Relaxed point defects in GaN (Fm-3m)

Each is one defect in a periodic cell, named by the atoms that it adds and removes. Nearby atoms may have rearranged, and its site needn't be the most stable one. Unless it was free, the lattice is the bulk crystal's, which may come from another functional.

One N vacancy (Ga39N38, charge +3), relaxed in r2SCAN:
77
Lattice="-6.3251 4.2167 6.3251 -6.3251 -6.3251 4.2167 6.3251 4.2167 6.3251" pbc="T T T"
N -2.114 -2.122 2.125
Ga -2.128 -0.021 2.117
N 0.025 0.032 2.113
Ga -4.216 -4.226 4.062
N 0.061 2.116 4.129
Ga -6.323 -6.315 4.225
Ga -2.108 -2.118 4.227
Ga -4.215 0.022 4.202
N -2.118 0.008 4.22
Ga 0.002 0.008 4.2
N -4.215 2.141 4.244
Ga -2.129 2.116 4.234
N -4.216 -2.186 4.293
Ga 2.11 2.115 4.363
Ga -6.499 -4.217 6.321
N -6.302 -2.139 6.312
N -2.13 -2.142 6.313
Ga -4.215 -1.947 6.313
Ga -6.344 0.022 6.309
N -4.215 0.033 6.326
Ga -2.087 0.023 6.31
N 0.007 0.016 6.304
N -6.341 2.122 6.32
Ga -4.215 2.1 6.318
N -2.089 2.122 6.319
N 2.109 2.113 6.347
N 0.019 4.208 6.321
Ga 2.11 4.227 6.344
N 4.2 4.209 6.322
Ga -0.014 2.121 6.351
N -4.215 -2.168 8.335
N -8.448 -2.101 8.43
Ga -6.323 -2.118 8.416
Ga -2.107 -2.117 8.417
Ga -8.418 -0.012 8.403
N -6.34 -0.013 8.433
Ga -4.216 0.006 8.435
N -2.091 -0.012 8.432
Ga -0.013 -0.011 8.403
Ga -6.347 2.088 8.443
N -4.215 2.075 8.424
Ga -2.084 2.088 8.443
Ga 2.109 2.113 8.422
Ga -4.215 4.055 8.436
Ga 0.022 4.196 8.441
N -2.131 4.251 8.437
N 0.006 2.095 8.45
N 2.11 4.192 8.463
Ga -8.432 -2.1 10.549
Ga -6.298 -0.008 10.519
N -4.215 -0.033 10.51
Ga -2.132 -0.007 10.52
N -6.313 2.1 10.533
Ga -4.215 2.089 10.548
N -2.119 2.1 10.532
Ga -2.107 4.226 10.524
N 0.012 4.226 10.543
N -4.215 4.291 10.46
N -2.164 6.335 10.457
N -10.54 -2.048 10.631
N -8.487 -0.01 10.617
N 0.057 -0.009 10.62
Ga 0.002 2.099 10.551
Ga 0.024 6.333 10.559
Ga -8.256 0 12.645
N -6.27 0 12.646
Ga -4.215 0 12.647
N -2.16 0 12.649
Ga -6.303 2.131 12.637
N -4.215 2.131 12.614
Ga -2.127 2.131 12.636
N -2.113 4.233 12.627
Ga -4.215 4.213 12.653
Ga -2.092 6.338 12.675
Ga -4.215 2.096 14.731
N -4.216 4.213 14.73
N -6.307 2.116 14.756

One N vacancy (Ga39N38, charge +2, atomic moments summing to 0.6 μB), loosely relaxed in r2SCAN:
77
Lattice="-6.3251 4.2167 6.3251 -6.3251 -6.3251 4.2167 6.3251 4.2167 6.3251" pbc="T T T"
N -2.107 -2.113 2.116
Ga -2.122 -0.009 2.112
N 0.024 0.028 2.11
Ga -4.215 -4.22 4.104
Ga -6.324 -6.32 4.217
Ga -2.107 -2.112 4.219
Ga -4.215 0.012 4.206
N -2.113 0.005 4.218
Ga 0.001 0.003 4.207
N -4.216 2.131 4.231
Ga -2.122 2.114 4.223
N 0.042 2.111 4.17
N -4.215 -2.155 4.252
Ga 2.109 2.109 4.318
Ga -6.432 -4.217 6.322
N -6.3 -2.136 6.316
N -2.131 -2.136 6.316
Ga -4.216 -2.006 6.315
Ga -6.333 0.015 6.315
N -4.215 0.015 6.326
Ga -2.099 0.015 6.316
N 0.001 0.006 6.311
N -6.334 2.116 6.317
Ga -4.215 2.101 6.32
N -2.096 2.117 6.318
Ga -0.007 2.114 6.34
N 2.109 2.118 6.34
N 0.005 4.214 6.324
N 4.213 4.214 6.323
N -4.215 -2.151 8.376
N -8.436 -2.105 8.428
Ga -6.324 -2.114 8.424
Ga -2.106 -2.114 8.425
Ga -8.425 -0.006 8.414
N -6.335 -0.007 8.436
Ga -4.215 0.003 8.431
N -2.096 -0.007 8.435
Ga -0.006 -0.006 8.414
Ga -6.333 2.096 8.436
N -4.215 2.09 8.425
Ga -2.097 2.095 8.437
N 0.002 2.104 8.443
Ga 2.11 2.113 8.422
Ga -4.215 4.111 8.435
N -2.13 4.244 8.436
Ga 0.017 4.208 8.436
N 2.111 4.208 8.45
Ga -8.432 -2.103 10.543
Ga -4.216 -2.102 10.549
Ga -6.306 -0.004 10.53
N -4.215 -0.023 10.519
Ga -2.124 -0.003 10.529
N -6.317 2.104 10.535
Ga -4.215 2.095 10.544
N -2.113 2.104 10.535
Ga 0.002 2.104 10.545
Ga -2.108 4.22 10.532
N 0.008 4.222 10.542
N -4.216 4.262 10.498
N -2.149 6.327 10.495
Ga 0.016 6.33 10.548
N -10.541 -2.068 10.59
N -8.472 -0.003 10.582
N 0.043 -0.003 10.582
Ga -8.323 -0.001 12.646
N -6.299 0 12.648
Ga -4.216 0 12.645
N -2.132 0.001 12.647
Ga -6.31 2.118 12.641
N -4.216 2.119 12.626
Ga -2.121 2.118 12.642
N -2.108 4.222 12.635
Ga -4.215 4.215 12.652
Ga -2.098 6.331 12.664
Ga -4.215 2.102 14.741
N -4.215 4.209 14.734
N -6.319 2.112 14.753

One Ga vacancy (Ga38N39, charge -3), relaxed in r2SCAN:
77
Lattice="-6.3251 4.2167 6.3251 -6.3251 -6.3251 4.2167 6.3251 4.2167 6.3251" pbc="T T T"
Ga -2.051 -0.003 2.049
N -2.104 -2.114 2.101
N -0.001 -0.014 2.266
Ga -4.279 -4.281 4.218
N -4.191 -2.107 4.206
Ga -2.118 -2.114 4.213
Ga -4.21 -0.001 4.215
N -2.134 0.007 4.221
Ga -0.002 -0.004 4.233
N -4.223 2.11 4.216
Ga -2.107 2.104 4.222
N -0.002 2.138 4.212
Ga 2.103 2.104 4.221
Ga -6.327 -4.292 6.267
N -4.222 -4.225 6.325
N -6.327 -2.075 6.341
Ga -4.209 -2.114 6.326
N -2.135 -2.121 6.318
Ga -6.327 -0.018 6.324
N -4.192 -0.008 6.334
Ga -2.118 -0.002 6.327
N -0.002 0.013 6.292
N -6.327 1.952 6.314
N -2.101 2.085 6.327
Ga -0.001 2.088 6.338
N 2.098 2.086 6.327
Ga -4.278 2.165 6.324
N -4.068 4.213 6.325
Ga -2.098 4.214 6.325
N -0.002 4.213 6.325
Ga 2.095 4.214 6.325
N 4.064 4.214 6.325
N -8.432 -2.114 8.412
Ga -6.326 -2.123 8.414
N -4.222 -2.114 8.411
Ga -8.431 -0.008 8.433
Ga -4.221 -0.008 8.432
N -2.105 -0.001 8.44
N -4.223 2.103 8.427
Ga -2.106 2.111 8.434
N -0.001 2.107 8.403
Ga 2.104 2.111 8.434
Ga -6.326 2.164 8.361
Ga -4.277 4.213 8.375
Ga -2.052 -2.112 8.492
Ga -0.001 -0.063 8.504
N -6.326 -0.005 8.464
N -2.106 4.216 8.455
Ga -0.002 4.225 8.453
N 2.103 4.216 8.454
Ga -2.05 -0.063 10.542
N -8.425 0.016 10.539
Ga -6.326 0.015 10.529
N -4.228 0.017 10.539
Ga -4.21 2.103 10.539
N -2.136 2.11 10.532
Ga -0.001 2.119 10.542
N -4.194 4.223 10.548
Ga -2.118 4.216 10.541
N -0.002 4.178 10.526
N -2.106 6.327 10.541
N -0.002 0.149 10.553
N -6.326 2.09 10.576
Ga -0.002 6.394 10.6
Ga -8.432 -0.002 12.645
Ga -4.222 -0.002 12.645
Ga -6.327 2.106 12.634
N -4.194 2.096 12.645
Ga -2.05 6.382 12.649
N -6.327 -0.036 12.654
N -2.107 -0.008 12.65
Ga -2.119 2.103 12.651
Ga -4.21 4.216 12.653
N -2.137 4.21 12.661
N -6.327 2.116 14.601
Ga -4.277 2.105 14.817
N -4.224 4.216 14.766

One interstitial N atom (Ga39N40, charge +1), loosely relaxed in r2SCAN:
79
Lattice="-6.3251 4.2167 6.3251 -6.3251 -6.3251 4.2167 6.3251 4.2167 6.3251" pbc="T T T"
Ga 0.002 0.011 0.019
N -2.137 -2.091 2.127
Ga -2.125 -0.016 2.127
N 0.029 0.008 2.108
Ga -4.251 -4.182 4.063
Ga -2.124 -2.111 4.249
Ga -4.225 0.013 4.203
N -2.126 -0.011 4.217
Ga -0.004 0.015 4.205
N -4.224 2.107 4.195
N -4.24 -2.105 4.29
Ga -2.136 2.112 4.253
N -0.096 2.109 4.288
Ga 2.127 2.086 4.395
N -3.836 -4.483 5.92
Ga -6.51 -4.197 6.331
N -2.153 -2.102 6.347
Ga -6.377 0.039 6.331
Ga -2.098 0.016 6.318
N 0.009 -0.003 6.329
N -4.216 0.063 6.322
N -6.354 2.106 6.327
Ga -4.224 2.095 6.312
N -2.114 2.093 6.336
Ga -0.033 2.122 6.348
N 2.093 2.118 6.342
N -4.218 4.118 6.318
N 0.007 4.221 6.34
N 4.199 4.213 6.332
N -6.395 -1.992 6.351
Ga -4.26 -1.898 6.362
N -4.613 -3.935 6.757
N -8.458 -2.097 8.44
Ga -6.344 -2.102 8.45
Ga -2.127 -2.107 8.433
Ga -8.42 -0.001 8.434
N -6.339 0.031 8.443
Ga -0.017 -0.001 8.429
Ga -2.073 2.086 8.449
Ga 2.1 2.128 8.441
Ga -4.19 4.022 8.42
N -2.055 4.117 8.431
Ga 0.008 4.19 8.446
N 2.091 4.212 8.445
N -4.231 -1.992 8.462
Ga -4.227 0.031 8.466
N -2.095 0.017 8.452
Ga -6.357 2.108 8.46
N -4.235 2.061 8.458
N 0.036 2.081 8.452
Ga -8.432 -2.1 10.547
N -8.355 0.014 10.493
Ga -6.314 0.011 10.526
Ga -2.123 0.001 10.537
N -4.211 4.228 10.492
Ga -2.115 4.216 10.531
N -0.009 4.236 10.542
N -2.132 6.331 10.515
Ga -4.233 -2.076 10.568
N -4.225 0.015 10.582
N 0.008 0.008 10.592
N -6.326 2.133 10.562
Ga -4.227 2.108 10.573
N -2.116 2.103 10.563
Ga -0.009 2.122 10.576
Ga -0.001 6.337 10.564
Ga -8.265 -0.009 12.666
N -6.311 0.024 12.665
Ga -4.223 0.005 12.657
N -2.136 -0.01 12.655
Ga -6.325 2.135 12.653
N -4.216 2.126 12.659
Ga -2.136 2.147 12.659
Ga -4.229 4.211 12.664
N -2.164 4.258 12.656
Ga -2.108 6.339 12.68
Ga -4.215 2.089 14.75
N -6.32 2.124 14.774
N -4.221 4.223 14.765

One interstitial N atom (Ga39N40, charge -1), loosely relaxed in r2SCAN:
79
Lattice="-6.3251 4.2167 6.3251 -6.3251 -6.3251 4.2167 6.3251 4.2167 6.3251" pbc="T T T"
N -2.129 -2.076 2.109
Ga -2.114 -0.007 2.119
N 0.008 0.008 2.111
Ga -4.202 -4.222 4.101
Ga -6.314 -6.313 4.226
N -4.229 -2.108 4.24
Ga -2.117 -2.12 4.232
Ga -4.221 0.002 4.205
N -2.126 -0.02 4.217
Ga -0.009 0.024 4.221
N -4.218 2.069 4.168
Ga -2.131 2.118 4.261
N -0.125 2.104 4.344
Ga 2.075 2.124 4.353
N -4.222 4.096 6.212
N -2.134 -2.102 6.344
Ga -6.361 0.031 6.333
N -4.21 0.019 6.327
Ga -2.104 0.005 6.326
N 0.002 -0.019 6.346
N -6.344 2.101 6.319
Ga -4.222 2.097 6.315
N 2.088 2.122 6.336
N 4.223 4.223 6.339
Ga -6.457 -4.201 6.353
N -6.45 -1.974 6.351
Ga -4.239 -1.972 6.356
N -2.145 2.072 6.358
Ga -0.045 2.121 6.352
N -4.619 -3.815 6.729
N -8.438 -2.106 8.444
Ga -6.335 -2.107 8.445
Ga -2.141 -2.11 8.445
Ga -8.404 0 8.427
Ga -0.006 -0.003 8.447
N -6.305 0.052 8.423
Ga -2.085 2.091 8.449
N 0.04 2.068 8.442
Ga 2.1 2.114 8.444
Ga -4.211 4.094 8.423
N -2.002 4.097 8.429
Ga 0.001 4.188 8.443
N 2.086 4.214 8.421
Ga -4.227 0.029 8.466
N -2.106 0.021 8.462
Ga -6.347 2.118 8.455
N -4.24 2.105 8.455
N -4.229 -1.972 8.567
N -8.326 0.018 10.436
Ga -8.438 -2.098 10.549
Ga -6.32 0.006 10.518
Ga -2.115 0.005 10.55
N -4.222 4.23 10.538
Ga -2.121 4.229 10.521
N -0.003 4.228 10.547
N -2.135 6.33 10.535
N -6.337 -2.095 10.553
Ga -4.24 -2.073 10.567
N 0.01 0.008 10.571
N -4.232 0.055 10.614
N -6.326 2.143 10.564
Ga -4.23 2.122 10.573
N -2.122 2.111 10.558
Ga -0.003 2.109 10.585
Ga -0.011 6.334 10.556
N -10.157 -0.388 12.268
Ga -8.319 -0.003 12.641
N -6.338 0.025 12.671
Ga -4.225 0.006 12.66
N -2.112 -0.01 12.652
Ga -6.337 2.128 12.663
N -4.213 2.125 12.684
Ga -2.131 2.151 12.662
Ga -4.226 4.228 12.659
N -2.166 4.27 12.663
Ga -2.119 6.34 12.66
N -6.348 2.115 14.768
Ga -4.211 2.087 14.753
N -4.213 4.218 14.768

One interstitial N atom (Ga39N40, charge -3), loosely relaxed in r2SCAN:
79
Lattice="-6.3251 4.2167 6.3251 -6.3251 -6.3251 4.2167 6.3251 4.2167 6.3251" pbc="T T T"
N -2.145 -2.115 2.119
Ga -2.079 -0.067 2.102
N -0.041 0.006 2.097
N -3.174 1.059 3.159
Ga -4.212 -4.2 4.221
Ga -2.099 -2.163 4.232
N -4.228 -2.094 4.216
Ga -4.257 -0.05 4.238
Ga 0.032 -0.018 4.231
N -0.041 2.104 4.223
Ga 2.093 2.097 4.212
Ga -2.072 2.173 4.217
N -1.814 -0.327 4.481
N -4.521 2.428 4.511
N 2.122 1.987 6.195
Ga -6.292 -4.201 6.302
Ga -4.193 -2.088 6.327
N -6.205 -1.985 6.337
Ga -6.306 0.029 6.319
N -4.171 0.015 6.297
Ga -2.09 0.011 6.331
Ga -4.225 2.121 6.347
N -2.106 2.111 6.282
Ga 0.008 2.106 6.324
Ga -6.322 4.213 6.322
N -4.254 -4.182 6.396
N -2.124 -2.229 6.433
N 0.085 -0.038 6.398
N -6.441 2.088 6.439
N 4.219 4.208 6.359
N 1.814 3.892 8.137
N -8.467 -2.106 8.423
Ga -6.335 -2.102 8.404
Ga -2.125 -2.104 8.45
Ga -8.42 -0.003 8.434
N -6.314 0 8.431
Ga -4.221 -0.002 8.429
N -2.191 -0.001 8.43
Ga -0.014 -0.003 8.432
N -0.102 2.012 8.39
N -4.213 2.11 8.366
Ga -2.119 2.101 8.411
Ga 2.086 2.052 8.438
Ga -4.23 4.225 8.438
Ga -0.031 4.194 8.411
N -2.068 4.279 8.401
N -4.212 -2.113 8.494
Ga -6.341 2.104 8.454
N -6.434 -2.091 10.422
N -2.123 2.228 10.428
Ga -8.452 -2.103 10.522
Ga -4.225 -2.125 10.515
Ga -6.297 -0.029 10.54
Ga -2.089 -0.016 10.523
N 0.09 0.035 10.463
N -8.438 0.055 10.546
N -6.204 1.987 10.52
Ga -4.193 2.085 10.533
Ga -0.013 2.097 10.541
N -4.254 4.18 10.473
Ga -2.099 4.218 10.525
N 0.036 4.207 10.531
N -4.169 -0.019 10.56
N -2.069 6.257 10.57
Ga -0.036 6.343 10.554
N -10.528 -1.99 10.669
N -1.813 0.325 12.372
Ga -4.256 0.053 12.618
Ga -6.341 2.115 12.646
N -4.229 2.092 12.649
Ga -2.097 2.161 12.628
Ga -4.214 4.197 12.649
N -2.115 4.159 12.646
Ga -8.423 -0.005 12.662
N -6.288 0.006 12.65
Ga -2.132 6.315 12.672
N -6.43 2.201 14.794
Ga -4.239 2.158 14.758
N -4.141 4.213 14.758

One interstitial Ga atom (Ga40N39, charge +3), relaxed in r2SCAN:
79
Lattice="-6.3251 4.2167 6.3251 -6.3251 -6.3251 4.2167 6.3251 4.2167 6.3251" pbc="T T T"
Ga -1.79 -0.288 1.811
N -2.096 -2.155 2.114
N 0.072 -0.014 2.104
Ga -3.175 1.043 3.173
Ga -4.233 -4.233 4.212
N -4.22 -2.167 4.224
Ga -2.112 -2.107 4.213
Ga 0.018 0.012 4.211
N 0.073 2.12 4.209
Ga 2.128 2.1 4.227
N -4.287 2.159 4.244
N -2.041 -0.038 4.259
Ga -4.55 -0.315 4.509
Ga -1.786 2.404 4.501
Ga -6.311 -4.232 6.325
N -4.215 -4.232 6.325
N -6.31 -2.103 6.315
N -2.125 -2.099 6.317
Ga -2.124 0.021 6.326
N -0.005 0.03 6.322
N -6.343 2.114 6.334
Ga -4.213 2.105 6.312
N 2.126 2.11 6.334
N -0.016 4.205 6.311
Ga 2.111 4.215 6.329
Ga -4.205 -2.194 6.39
Ga -6.417 0.005 6.387
N -4.227 0.009 6.363
N -2.107 2.118 6.364
Ga 0.079 2.108 6.416
N -8.422 -2.06 8.419
N -4.192 -2.102 8.443
Ga -2.096 -2.105 8.415
Ga -6.235 -2.047 8.427
Ga -8.467 0 8.434
N -6.321 -0.001 8.432
Ga -4.185 0.001 8.428
N -2.107 0.001 8.427
Ga -0.004 -0.003 8.429
Ga -6.239 2.048 8.433
N -4.192 2.102 8.415
Ga -2.098 2.105 8.442
Ga -4.193 4.223 8.417
N -2.107 4.218 8.445
Ga -0.015 4.219 8.443
N 2.043 4.16 8.402
N -0.002 2.108 8.462
Ga 2.124 2.097 8.452
N -10.523 -2.111 10.527
N -2.11 -2.117 10.49
N -8.454 0.01 10.534
Ga -6.41 -0.006 10.482
N -4.228 -0.012 10.497
Ga -2.128 -0.024 10.528
N -0.012 -0.032 10.541
Ga -0.09 2.01 10.539
N -6.306 2.1 10.545
N -2.131 2.092 10.548
Ga -4.208 2.187 10.472
N -4.215 4.23 10.534
Ga -2.131 4.202 10.534
N -2.108 6.321 10.524
Ga -0.017 6.322 10.526
Ga -8.443 -2.044 10.618
N -0.077 4.218 10.554
Ga -4.526 0.303 12.36
N -6.391 -0.004 12.629
N -2.057 0.025 12.612
Ga -6.407 2.199 12.644
N -4.221 2.165 12.639
Ga -2.119 6.259 12.569
Ga -8.452 0.014 12.653
Ga -2.113 2.106 12.65
Ga -4.23 4.232 12.652
N -2.132 4.206 12.655
N -6.325 2.107 14.728
Ga -4.203 2.119 14.737
N -4.225 4.217 14.759
Ga -6.244 2.104 16.777

N in place of one Ga atom (Ga38N40, charge +2), loosely relaxed in r2SCAN:
78
Lattice="-6.3251 4.2167 6.3251 -6.3251 -6.3251 4.2167 6.3251 4.2167 6.3251" pbc="T T T"
N -2.12 -2.085 2.066
Ga -2.047 -0.019 2.136
N 0.021 0.02 2.295
Ga -4.273 -4.288 4.186
N -4.193 -2.062 4.215
Ga -2.151 -2.111 4.186
N -2.117 -0.013 4.248
Ga 0.019 0.036 4.246
N -4.237 2.077 4.227
Ga -2.09 2.088 4.22
Ga 2.065 2.088 4.214
Ga -4.185 0.007 4.251
N -0.011 2.111 4.313
Ga -6.335 -4.305 6.214
N -4.208 -4.222 6.341
Ga -4.246 -2.151 6.284
N -2.098 -2.106 6.34
Ga -6.326 -0.18 6.348
Ga -2.111 0.012 6.337
N -2.098 2.075 6.333
Ga -0.03 2.077 6.346
Ga -4.186 2.174 6.306
N 2.089 2.163 6.33
N -6.376 2.536 6.269
N 4.647 4.171 6.264
N -6.308 -2.171 6.369
N -0.008 -0.091 6.4
N -4.283 0.045 6.35
Ga -2.243 -2.086 8.332
Ga -4.284 4.222 8.349
Ga -6.361 -2.174 8.411
N -8.427 -2.133 8.362
Ga -8.432 -0.012 8.432
Ga -4.248 0.031 8.421
N -2.115 -0.009 8.442
N -6.338 0.096 8.36
N -4.232 2.142 8.399
Ga -2.124 2.132 8.42
N -0.017 2.148 8.392
Ga 2.097 2.126 8.438
Ga -6.346 2.194 8.431
Ga -0.03 4.208 8.418
N 2.132 4.227 8.357
N -4.232 -2.108 8.472
Ga -0.023 0.011 8.508
N -2.092 4.236 8.488
Ga 0.012 6.208 10.436
N -10.351 -2.092 10.537
Ga -8.413 -2.088 10.549
Ga -4.403 -2.096 10.536
N -6.404 -2.023 10.517
Ga -6.351 0.029 10.483
N -4.17 -0.049 10.522
Ga -2.049 0.027 10.514
N -8.431 0.064 10.516
N 0.022 0.189 10.531
N -6.285 2.066 10.51
Ga -4.208 2.128 10.502
Ga 0.019 2.134 10.529
Ga -2.148 4.205 10.543
N -2.168 2.111 10.571
N -4.2 4.227 10.631
N 0.009 4.195 10.577
N -2.074 6.37 10.59
N -0.485 7.949 12.159
Ga -6.333 2.086 12.486
N -2.099 -0.059 12.615
Ga -8.456 -0.015 12.618
Ga -4.2 -0.017 12.624
Ga -2.13 2.063 12.649
N -6.344 0.031 12.669
N -4.283 2.068 12.739
Ga -4.261 4.147 12.682
N -2.055 4.214 12.652
Ga -2.247 6.204 12.661
N -4.237 4.207 14.739
Ga -4.189 2.073 14.826
N -6.367 2.058 15.181

N in place of one Ga atom (Ga38N40, charge +1, atomic moments summing to 0.8 μB), loosely relaxed in r2SCAN:
78
Lattice="-6.3251 4.2167 6.3251 -6.3251 -6.3251 4.2167 6.3251 4.2167 6.3251" pbc="T T T"
N -2.12 -2.084 2.084
Ga -2.043 -0.007 2.104
N 0.016 0.021 2.301
Ga -4.277 -4.282 4.197
N -4.198 -2.06 4.222
Ga -2.154 -2.11 4.188
Ga -4.188 0.01 4.245
N -2.118 -0.013 4.246
Ga 0.013 0.031 4.242
N -4.224 2.083 4.221
Ga -2.092 2.093 4.213
Ga 2.077 2.08 4.21
N 0 2.115 4.301
Ga -6.331 -4.296 6.216
N 4.587 4.154 6.249
N -4.214 -4.222 6.334
Ga -4.24 -2.148 6.292
Ga -6.332 -0.174 6.348
N -4.288 0.043 6.348
Ga -2.115 0.01 6.334
N -2.094 2.073 6.321
Ga -0.026 2.067 6.342
Ga -4.212 2.177 6.307
N 2.102 2.154 6.33
N -6.394 2.478 6.253
N -6.311 -2.16 6.367
N -2.096 -2.105 6.352
N -0.007 -0.095 6.389
Ga -4.284 4.217 8.35
Ga -6.357 -2.167 8.41
N -8.425 -2.117 8.37
Ga -2.205 -2.109 8.361
Ga -8.436 -0.003 8.442
Ga -4.243 0.025 8.422
N -2.117 0.001 8.434
N -6.338 0.082 8.367
N -4.228 2.132 8.405
Ga -2.124 2.122 8.414
Ga 2.101 2.126 8.441
Ga -6.344 2.194 8.41
N -0.009 2.151 8.388
Ga -0.03 4.209 8.432
N 2.137 4.228 8.359
N -4.222 -2.106 8.472
Ga -0.018 -0.018 8.506
N -2.093 4.221 8.481
N -10.34 -2.095 10.532
Ga -8.409 -2.099 10.546
Ga -4.395 -2.103 10.537
N -6.39 -2.035 10.523
N -4.176 -0.054 10.526
Ga -6.357 0.024 10.495
Ga -2.049 0.001 10.514
N -8.431 0.057 10.533
N 0.012 0.206 10.522
N -6.294 2.06 10.513
Ga -4.208 2.124 10.499
Ga 0.012 2.14 10.524
Ga -2.152 4.207 10.54
Ga -0.001 6.243 10.469
N -2.164 2.115 10.572
N -4.208 4.216 10.618
N 0.009 4.207 10.581
N -2.106 6.334 10.558
N -0.411 8.024 12.235
Ga -6.336 2.084 12.486
Ga -8.458 -0.024 12.632
Ga -4.201 -0.013 12.632
N -2.102 -0.038 12.623
N -6.337 0.021 12.677
N -4.291 2.074 12.728
Ga -2.133 2.068 12.651
Ga -4.255 4.161 12.677
N -2.067 4.227 12.656
Ga -2.205 6.244 12.652
N -4.231 4.222 14.742
Ga -4.216 2.086 14.823
N -6.387 2.04 15.124

N in place of one Ga atom (Ga38N40, charge -1, atomic moments summing to 0.8 μB), loosely relaxed in r2SCAN:
78
Lattice="-6.3251 4.2167 6.3251 -6.3251 -6.3251 4.2167 6.3251 4.2167 6.3251" pbc="T T T"
N -2.083 -2.113 2.099
Ga -2.063 0.01 2.149
N 0.016 -0.006 2.376
Ga -4.252 -4.295 4.208
N -4.291 -2.186 4.176
Ga -2.116 -2.127 4.206
Ga -4.218 0.034 4.234
N -2.178 -0.028 4.232
N -4.223 2.118 4.213
Ga -2.126 2.13 4.232
Ga 2.13 2.115 4.234
N 0.011 2.174 4.236
Ga 0.025 -0.005 4.289
N -4.223 -4.22 6.322
N -6.307 -2.145 6.26
Ga -4.214 -2.136 6.286
N -2.151 -2.122 6.287
N -4.218 -0.051 6.325
Ga -6.314 -0.026 6.344
Ga -2.151 0.005 6.315
N 0.032 0.057 6.279
N -6.308 1.923 6.334
N -2.112 2.072 6.32
Ga -0.021 2.094 6.325
Ga -4.292 2.192 6.323
N 2.184 2.17 6.34
N -4.035 4.215 6.327
Ga -2.093 4.214 6.32
Ga 1.965 4.216 6.326
Ga -6.335 -4.273 6.367
N -0.047 4.173 6.359
N -8.425 -2.105 8.403
Ga -6.341 -2.122 8.421
Ga -2.064 -2.094 8.383
Ga -0.01 -0.053 8.387
Ga -8.422 -0.012 8.43
Ga -4.223 -0.012 8.409
N -2.107 -0.004 8.4
N -4.219 2.096 8.448
Ga -2.111 2.114 8.411
Ga 2.115 2.101 8.425
Ga -6.324 2.199 8.366
Ga -4.275 4.228 8.382
Ga -0.018 4.248 8.445
N 2.158 4.209 8.378
N -4.171 -2.12 8.493
N -6.312 -0.073 8.466
N -0.001 2.055 8.459
N -2.106 4.215 8.475
N -1.768 -1.991 10.546
N -0.367 -1.74 10.542
N -0.121 -0.342 10.541
N -8.43 0.03 10.529
Ga -6.34 0.021 10.519
N -4.196 -0.043 10.529
Ga -2.176 0.064 10.536
Ga -4.225 2.141 10.526
N -2.059 2.083 10.524
Ga -0.003 2.242 10.516
Ga -2.12 4.246 10.539
N 0.032 4.235 10.497
N -6.31 2.071 10.565
N -4.158 4.235 10.578
N -2.085 6.353 10.551
Ga 0.001 6.406 10.598
N -6.318 -0.05 12.605
Ga -8.428 -0.008 12.633
Ga -6.3 2.061 12.572
N -4.168 2.081 12.587
N -2.103 4.194 12.645
Ga -4.218 -0.002 12.653
N -2.103 -0.013 12.685
Ga -2.116 2.096 12.661
Ga -4.171 4.198 12.653
Ga -2.021 6.361 12.651
N -6.309 2.108 14.486
N -4.221 4.205 14.742
Ga -4.28 2.113 14.807

Ga in place of one N atom (Ga40N38, charge +2), loosely relaxed in r2SCAN:
78
Lattice="-6.3251 4.2167 6.3251 -6.3251 -6.3251 4.2167 6.3251 4.2167 6.3251" pbc="T T T"
N -2.142 -2.157 2.132
Ga -2.141 -0.05 2.118
N -0.082 -0.053 2.113
Ga -4.263 -4.275 3.992
Ga -2.119 -2.125 4.241
Ga -4.219 0.012 4.194
N -2.123 0.009 4.224
Ga 0.013 0.019 4.188
N -4.226 2.099 4.182
Ga -2.128 2.121 4.23
N 0.034 2.124 4.153
N -4.22 -2.15 4.272
Ga 2.158 2.18 4.443
Ga -6.591 -4.256 6.28
Ga -4.216 -4.224 6.331
N -6.311 -2.135 6.32
N -2.028 -2.053 6.318
Ga -6.351 0.021 6.305
Ga -2.059 0.039 6.304
N -4.232 0.058 6.315
N 0.034 0.053 6.298
Ga -4.214 2.089 6.289
N -2.081 2.125 6.311
Ga -0.008 2.13 6.349
N -4.227 4.12 6.258
N 0.008 4.209 6.33
N 4.209 4.213 6.337
Ga 6.31 4.209 6.317
Ga -4.171 -1.872 6.384
N -6.326 2.104 6.36
N 2.123 2.123 6.359
N -8.441 -2.095 8.425
Ga -6.322 -2.117 8.417
Ga -2.086 -2.093 8.438
Ga -8.425 -0.015 8.408
N -6.353 -0.011 8.447
N -2.103 0.01 8.398
Ga -0.035 -0.008 8.403
N -4.199 2.054 8.442
N 0.007 2.108 8.447
Ga 2.109 2.111 8.43
Ga -4.26 3.979 8.365
N -2.12 4.247 8.437
Ga 0.024 4.193 8.44
N 2.115 4.175 8.448
N -4.205 -2.002 8.494
Ga -4.217 0.026 8.463
Ga -6.373 2.074 8.451
Ga -2.077 2.089 8.451
Ga -6.298 -0.009 10.527
Ga -2.138 -0.003 10.501
N -0.071 -0.012 10.511
N -6.31 2.101 10.533
N -2.113 2.112 10.545
Ga -2.118 4.23 10.513
N 0.009 4.214 10.536
N -4.212 4.261 10.484
Ga -8.436 -2.094 10.552
Ga -4.209 -2.061 10.57
N -8.47 -0.011 10.606
N -4.205 0.014 10.577
Ga -4.211 2.1 10.559
Ga 0.011 2.099 10.565
N -2.029 6.342 10.571
Ga 0.032 6.332 10.582
N -6.251 -0.007 12.633
Ga -4.215 0.002 12.65
Ga -2.134 2.14 12.641
Ga -6.287 2.162 12.637
N -4.221 2.155 12.631
Ga -4.217 4.223 12.647
N -2.113 4.223 12.631
Ga -8.165 0.048 12.693
N -2.179 0.012 12.665
Ga -2.068 6.336 12.679
N -6.313 2.117 14.741
Ga -4.222 2.07 14.727
N -4.23 4.211 14.72
